Relaxed point defects in Li13Zn11N12 (Pmm2)

Each is one defect in a periodic cell, named by the atoms that it adds and removes. Nearby atoms may have rearranged, and its site needn't be the most stable one. Unless it was free, the lattice is the bulk crystal's, which may come from another functional.

One N vacancy (Li39N35Zn33), relaxed in r2SCAN:
107
Lattice="0 0 9.7111 10.2825 0 0 0 10.3043 0" pbc="T T T"
Zn 3.494 3.416 0.035
Zn 6.855 3.397 0.044
Zn 10.216 3.416 0.035
Li 1.714 5.152 0.005
Li 5.179 5.152 0.015
Li 8.531 5.152 0.015
Zn 3.494 6.888 0.035
Zn 6.855 6.907 0.044
Zn 10.216 6.888 0.035
Li 1.714 1.823 0.077
Li 1.714 8.481 0.077
Li 3.68 0 0.16
Li 10.03 0 0.16
N 0.015 1.728 1.211
N 3.412 1.728 1.211
N 6.855 1.739 1.246
N 3.432 5.152 1.216
N 6.855 5.152 1.242
N 10.278 5.152 1.216
N 0.015 8.576 1.211
N 3.412 8.576 1.211
N 6.855 8.566 1.246
Li 6.855 0 2.328
Li 0.02 0 2.37
Li 3.408 0 2.37
Zn 1.714 1.725 2.401
Zn 5.145 1.719 2.412
Zn 8.565 1.719 2.412
Li 0.001 3.431 2.443
Li 3.426 3.431 2.443
Zn 1.714 5.152 2.423
Zn 5.143 5.152 2.445
Zn 8.567 5.152 2.445
Li 0.001 6.873 2.443
Li 3.426 6.873 2.443
Zn 1.714 8.579 2.401
Zn 5.145 8.585 2.412
Zn 8.565 8.585 2.412
Li 6.855 3.429 2.451
Li 6.855 6.875 2.451
N 1.714 0 3.626
N 5.131 0 3.648
N 8.579 0 3.648
N 1.714 3.445 3.659
N 5.129 3.438 3.67
N 8.581 3.438 3.67
N 1.714 6.86 3.659
N 5.129 6.866 3.67
N 8.581 6.866 3.67
Zn 0 0 4.801
Zn 3.428 0 4.801
Zn 6.855 0 4.843
Li 1.714 1.697 4.76
Li 1.714 5.152 4.847
Li 1.714 8.607 4.76
Li 5.149 1.719 4.857
Li 8.561 1.719 4.857
Zn 6.855 3.43 4.868
Zn 0 3.451 4.86
Zn 3.427 3.451 4.86
Li 5.15 5.152 4.875
Li 8.56 5.152 4.875
Zn 0 6.853 4.86
Zn 3.427 6.853 4.86
Zn 6.855 6.874 4.868
Li 5.149 8.586 4.857
Li 8.561 8.586 4.857
N 0.022 1.708 6.075
N 3.405 1.708 6.075
N 6.855 1.723 6.063
N 3.436 5.152 6.094
N 6.855 5.152 6.072
N 10.274 5.152 6.094
N 0.022 8.596 6.075
N 3.405 8.596 6.075
N 6.855 8.582 6.063
Zn 1.714 2.008 7.088
Zn 1.714 8.296 7.088
Li 3.515 0 7.212
Li 10.195 0 7.212
Li 6.855 0 7.338
Zn 5.166 1.688 7.315
Zn 8.544 1.688 7.315
Li 6.855 3.403 7.305
Li 3.527 3.485 7.322
Li 10.183 3.485 7.322
Zn 1.714 5.152 7.266
Zn 5.204 5.152 7.307
Zn 8.506 5.152 7.307
Li 3.527 6.819 7.322
Li 10.183 6.819 7.322
Li 6.855 6.901 7.305
Zn 5.166 8.616 7.315
Zn 8.544 8.616 7.315
N 5.081 0 8.451
N 8.629 0 8.451
N 1.714 3.421 8.496
N 5.161 3.438 8.501
N 8.549 3.438 8.501
N 1.714 6.883 8.496
N 5.161 6.867 8.501
N 8.549 6.867 8.501
Li 6.855 0 9.691
Li 5.188 1.626 9.706
Li 8.522 1.626 9.706
Li 5.188 8.678 9.706
Li 8.522 8.678 9.706
